Relaxed surfaces of InSbO4 (I41md)

Miller indices refer to the conventional cell with roughly a = 6.7 Å, c = 6.4 Å. A slab's termination, or an adsorbate's site, needn't be the most stable one. Unless it was free, the lattice is the bulk crystal's, which may come from another functional.

A (100) slab (8 In, 32 O and 8 Sb atoms), relaxed in r2SCAN+rVV10:
48
Lattice="6.465 0 0 0 6.7221 0 0 0 27.0172" pbc="T T F"
O 4.641 0 6.985
O 1.767 0 7.154
In 6.398 0 8.102
Sb 3.28 0 8.306
O 6.308 2.122 8.267
O 6.308 4.6 8.267
O 3.335 2.114 8.433
O 3.335 4.608 8.433
In 1.568 3.361 8.556
Sb 4.867 3.361 8.678
O 4.763 0 9.621
O 1.69 0 9.735
O 1.472 3.361 10.603
O 4.987 3.361 10.621
Sb 1.683 0 11.715
In 4.835 0 11.683
O 3.131 1.305 11.776
O 3.131 5.417 11.776
O 0.124 1.311 11.862
O 0.124 5.411 11.862
Sb 0.081 3.361 11.956
In 3.201 3.361 11.974
O 1.512 3.361 13.235
O 4.989 3.361 13.2
O 1.756 0 13.817
O 4.745 0 13.782
In 6.434 0 15.044
Sb 3.313 0 15.062
O 3.356 2.05 15.155
O 6.363 2.056 15.242
O 3.356 4.672 15.155
O 6.363 4.666 15.242
In 1.603 3.361 15.334
Sb 4.915 3.361 15.303
O 1.754 0 16.396
O 4.705 0 16.415
O 4.923 3.361 17.282
O 1.531 3.361 17.396
Sb 1.635 0 18.339
In 4.8 0 18.461
O 0.103 1.247 18.584
O 0.103 5.475 18.584
Sb 0.047 3.361 18.711
O 3.076 1.239 18.75
O 3.076 5.483 18.75
In 3.165 3.361 18.916
O 4.999 3.361 19.863
O 1.409 3.361 20.032

A (110) slab (6 In, 24 O and 6 Sb atoms), relaxed in r2SCAN+rVV10:
36
Lattice="5.7482 0 0 -2.1127 5.3459 0 0 0 28.0574" pbc="T T F"
O 2.168 4.613 7.016
O 0.244 1.602 7.104
In 1.746 2.778 7.953
Sb 5.64 0.029 8.132
O 3.696 3.502 8.754
O 1.67 0.727 9.01
O 4.494 0.692 9.615
O 0.747 3.599 9.585
In -1.049 2.717 10.423
Sb 0.682 5.324 10.483
O -0.921 4.636 11.334
O 2.942 1.791 11.378
O 0.184 1.977 11.925
O 1.835 4.465 11.962
In 5.726 0.045 12.841
Sb 1.756 2.646 12.837
O 1.721 0.926 13.725
O 3.39 3.404 13.752
O 4.595 0.926 14.333
O 0.516 3.404 14.306
In 2.852 0.045 15.216
Sb 4.631 2.646 15.221
O 3.058 1.977 16.132
O -1.039 4.465 16.096
O 0.068 1.791 16.679
O 1.953 4.636 16.723
In 1.825 2.717 17.634
Sb 3.556 5.324 17.574
O 1.62 0.692 18.442
O 3.621 3.599 18.473
O 4.544 0.727 19.047
O 0.822 3.502 19.304
Sb 2.766 0.029 19.925
In 4.62 2.778 20.104
O 3.118 1.602 20.954
O -0.706 4.613 21.042

A (100) slab (12 In, 48 O and 12 Sb atoms), relaxed in r2SCAN+rVV10 with the first 24 atoms held:
72
Lattice="6.465 0 0 0 6.7221 0 0 0 33.7393" pbc="T T F"
O 1.732 0 13.892
O 4.72 0 13.894
Sb 3.283 0 15.189
In 6.429 0 15.189
O 3.348 2.064 15.189
O 6.336 2.066 15.189
In 1.58 3.361 15.189
Sb 4.899 3.361 15.189
O 3.348 4.658 15.189
O 6.336 4.656 15.189
O 1.732 0 16.486
O 4.72 0 16.484
O 1.487 3.361 17.255
O 4.964 3.361 17.253
Sb 1.667 0 18.55
In 4.813 0 18.55
O 0.115 1.297 18.55
O 3.103 1.295 18.55
Sb 0.05 3.361 18.55
In 3.196 3.361 18.55
O 0.115 5.425 18.55
O 3.103 5.427 18.55
O 1.487 3.361 19.846
O 4.964 3.361 19.847
O 4.618 0 7.05
O 1.74 0 7.217
In 6.373 0 8.176
O 6.283 2.123 8.226
O 6.283 4.599 8.226
Sb 3.256 0 8.37
O 3.31 2.116 8.433
O 3.31 4.606 8.433
In 1.542 3.361 8.493
Sb 4.845 3.361 8.632
O 4.736 0 9.696
O 1.67 0 9.796
O 1.437 3.361 10.54
O 4.97 3.361 10.573
Sb 1.659 0 11.787
In 4.81 0 11.787
O 3.108 1.305 11.822
O 3.108 5.417 11.822
O 0.097 1.317 11.873
Sb 0.054 3.361 11.898
In 3.177 3.361 11.867
O 0.097 5.405 11.873
O 1.504 3.361 13.145
O 4.952 3.361 13.135
O 1.72 0 20.604
O 4.737 0 20.594
Sb 3.286 0 21.841
In 6.41 0 21.872
O 3.33 2.044 21.866
O 6.341 2.056 21.917
O 3.33 4.678 21.866
O 6.341 4.666 21.917
In 1.577 3.361 21.952
Sb 4.892 3.361 21.952
O 1.737 0 23.166
O 4.669 0 23.199
O 4.903 3.361 23.943
O 1.503 3.361 24.043
Sb 1.612 0 25.108
In 4.775 0 25.247
O 0.077 1.245 25.306
O 0.077 5.477 25.306
Sb 0.023 3.361 25.369
O 3.051 1.238 25.513
O 3.051 5.484 25.513
In 3.14 3.361 25.563
O 4.973 3.361 26.523
O 1.386 3.361 26.69
